Relaxed crystal structures

CuMgZnInTe4 (I-4), relaxed in r2SCAN+rVV10:
{"group": "I-4", "cell": {"a": 6.225, "c": 12.487}, "sites": [["In", "2a", 0, 0, 0], ["Zn", "2b", 0, 0, 0.5], ["Mg", "2c", 0, 0.5, 0.25], ["Cu", "2d", 0, 0.5, 0.75], ["Te", "8g", 0.2752, 0.2474, 0.1289]]}

CuMgBeInTe4 (I-4), relaxed in r2SCAN+rVV10:
{"group": "I-4", "cell": {"a": 6.176, "c": 11.985}, "sites": [["In", "2a", 0, 0, 0], ["Cu", "2b", 0, 0, 0.5], ["Mg", "2c", 0, 0.5, 0.25], ["Be", "2d", 0, 0.5, 0.75], ["Te", "8g", 0.2883, 0.2434, 0.1299]]}

LiCuZn4In2Te8 (P-42m), relaxed in r2SCAN+rVV10:
{"group": "P-42m", "cell": {"a": 6.172, "c": 12.388}, "sites": [["Cu", "1a", 0, 0, 0], ["In", "1d", 0.5, 0.5, 0], ["Li", "1b", 0.5, 0.5, 0.5], ["In", "1c", 0, 0, 0.5], ["Zn", "4m", 0, 0.5, 0.2464], ["Te", "4n", 0.2345, 0.2345, 0.1258], ["Te", "4n", 0.7409, 0.7409, 0.6331]]}

InAlSiTe4 (I222), relaxed in r2SCAN+rVV10:
{"group": "I222", "cell": {"a": 8.366, "b": 8.366, "c": 6.594}, "sites": [["In", "2a", 0, 0, 0], ["Al", "2b", 0.5, 0, 0], ["Si", "2d", 0, 0.5, 0], ["Te", "8k", 0.1691, 0.6667, 0.239]]}

LiBe2InTe4 (I-42m), relaxed in r2SCAN+rVV10:
{"group": "I-42m", "cell": {"a": 5.91, "c": 12.318}, "sites": [["Li", "2a", 0, 0, 0], ["In", "2b", 0, 0, 0.5], ["Be", "4d", 0, 0.5, 0.25], ["Te", "8i", 0.2397, 0.2397, 0.1412]]}

CuMgBeInTe4 (Pc), relaxed in r2SCAN+rVV10:
{"group": "Pn", "cell": {"a": 7.109, "b": 7.411, "c": 8.683, "beta": 90.17}, "sites": [["Cu", "2a", 0, 0.8304, 0.125], ["Be", "2a", -0.0055, 0.3265, 0.3734], ["In", "2a", 0.4969, 0.1698, 0.121], ["Mg", "2a", 0.4941, 0.6588, 0.3749], ["Te", "2a", 0.3603, 0.8156, 0.1032], ["Te", "2a", 0.3403, 0.315, 0.389], ["Te", "2a", 0.8914, 0.1614, 0.1442], ["Te", "2a", 0.8857, 0.6404, 0.3563]]}

CuMgBeInTe4 (I-4), relaxed in r2SCAN+rVV10:
{"group": "I-4", "cell": {"a": 6.092, "c": 12.312}, "sites": [["In", "2a", 0, 0, 0], ["Be", "2b", 0, 0, 0.5], ["Mg", "2c", 0, 0.5, 0.25], ["Cu", "2d", 0, 0.5, 0.75], ["Te", "8g", 0.2886, 0.2614, 0.1236]]}
